Relaxed surfaces of MoZrC2 (R-3m)

Miller indices refer to the conventional cell with roughly a = 3.2 Å, c = 15.6 Å. A slab's termination, or an adsorbate's site, needn't be the most stable one. Unless it was free, the lattice is the bulk crystal's, which may come from another functional.

A (10-14) slab (8 C, 4 Mo and 4 Zr atoms), relaxed in r2SCAN with the first 8 atoms held:
16
Lattice="3.1887 0 0 0 6.3942 0 0 0 21.865" pbc="T T F"
Mo 0 0 9.804
C 1.594 1.533 9.85
Zr 0 3.197 9.804
C 1.594 4.861 9.758
C 0 0.057 12.015
Mo 1.594 1.59 12.061
C 0 3.123 12.107
Zr 1.594 4.787 12.061
C 0 3.324 7.499
C 0 6.334 7.529
Zr 1.594 1.611 7.578
Mo 1.594 4.857 7.765
Mo 0 3.128 14.1
C 1.594 1.651 14.336
Zr 0 6.373 14.287
C 1.594 4.661 14.366

A (10-14) slab (8 C, 4 Mo and 4 Zr atoms), relaxed in r2SCAN with the first 8 atoms held:
16
Lattice="3.1887 0 0 0 6.3942 0 0 0 21.865" pbc="T T F"
C 0 3.324 6.249
Zr 1.594 1.611 6.328
C 0 6.334 6.279
Mo 1.594 4.857 6.515
C 1.594 4.861 8.508
Mo 0 0 8.554
C 1.594 1.533 8.6
Zr 0 3.197 8.554
C 0 0.116 10.832
Mo 1.594 1.597 10.774
Zr 1.594 4.893 10.751
C 0 3.187 10.875
Mo 0 3.191 12.83
Zr 0 0.031 13.06
C 1.594 1.712 13.077
C 1.594 4.718 13.099

A (10-14) slab with F added as an adsorbate (16 C, 1 F, 8 Mo and 8 Zr atoms), relaxed in r2SCAN with the first 16 atoms held:
33
Lattice="6.3773 0 0 0 6.3942 0 0 0 21.865" pbc="T T F"
C 0 3.324 6.249
C 3.189 3.324 6.249
Zr 1.594 1.611 6.328
Zr 4.783 1.611 6.328
C 0 6.334 6.279
C 3.189 6.334 6.279
Mo 1.594 4.857 6.515
Mo 4.783 4.857 6.515
C 1.594 4.861 8.508
C 4.783 4.861 8.508
Mo 0 0 8.554
Mo 3.189 0 8.554
C 1.594 1.533 8.6
C 4.783 1.533 8.6
Zr 0 3.197 8.554
Zr 3.189 3.197 8.554
C 3.189 0.121 10.809
Mo 1.461 1.54 10.75
Mo 4.916 1.54 10.751
Zr 1.572 4.894 10.766
Zr 4.806 4.894 10.766
C 0 0.054 10.862
C 0 3.169 10.852
C 3.189 3.182 10.888
Mo 0 3.043 12.821
Mo 3.189 3.259 12.812
Zr 3.189 0.077 13.017
C 1.555 1.661 13.035
C 4.822 1.661 13.036
C 1.648 4.655 13.084
C 4.73 4.655 13.084
Zr 0 6.283 13.433
F 0 6.309 15.355

A (10-14) slab with F added as an adsorbate (16 C, 1 F, 8 Mo and 8 Zr atoms), relaxed in r2SCAN with the first 16 atoms held:
33
Lattice="6.3773 0 0 0 6.3942 0 0 0 21.865" pbc="T T F"
C 0 3.324 6.249
C 3.189 3.324 6.249
Zr 1.594 1.611 6.328
Zr 4.783 1.611 6.328
C 0 6.334 6.279
C 3.189 6.334 6.279
Mo 1.594 4.857 6.515
Mo 4.783 4.857 6.515
C 1.594 4.861 8.508
C 4.783 4.861 8.508
Mo 0 0 8.554
Mo 3.189 0 8.554
C 1.594 1.533 8.6
C 4.783 1.533 8.6
Zr 0 3.197 8.554
Zr 3.189 3.197 8.554
Mo 1.508 1.532 10.751
Mo 4.866 1.544 10.756
C 0.013 3.177 10.849
Zr 1.585 4.909 10.777
Zr 4.787 4.902 10.763
C 3.19 0.118 10.866
C 6.375 0.07 10.892
C 3.173 3.164 10.866
Mo 6.374 3.133 12.799
Mo 3.197 3.178 12.793
C 4.787 1.721 12.913
C 4.767 4.583 12.977
C 1.576 1.653 13.106
C 1.6 4.701 13.125
Zr 3.218 0.022 13.186
Zr 6.319 6.361 13.266
F 4.844 6.382 14.858

A (10-14) slab (16 C, 8 Mo and 8 Zr atoms), relaxed in r2SCAN with the first 16 atoms held:
32
Lattice="6.3773 0 0 0 6.3942 0 0 0 21.865" pbc="T T F"
C 0 3.324 6.249
C 3.189 3.324 6.249
Zr 1.594 1.611 6.328
Zr 4.783 1.611 6.328
C 0 6.334 6.279
C 3.189 6.334 6.279
Mo 1.594 4.857 6.515
Mo 4.783 4.857 6.515
C 1.594 4.861 8.508
C 4.783 4.861 8.508
Mo 0 0 8.554
Mo 3.189 0 8.554
C 1.594 1.533 8.6
C 4.783 1.533 8.6
Zr 0 3.197 8.554
Zr 3.189 3.197 8.554
Zr 1.588 4.892 10.75
Zr 4.79 4.892 10.75
C 0 0.082 10.845
C 3.189 0.134 10.818
Mo 1.495 1.592 10.779
Mo 4.882 1.592 10.779
C 0 3.202 10.85
C 3.189 3.18 10.885
Mo 0 3.15 12.824
Mo 3.189 3.226 12.825
Zr 3.189 0.068 13.028
C 1.579 1.704 13.07
C 4.799 1.704 13.071
C 1.613 4.71 13.098
C 4.764 4.71 13.098
Zr 0 6.378 13.089
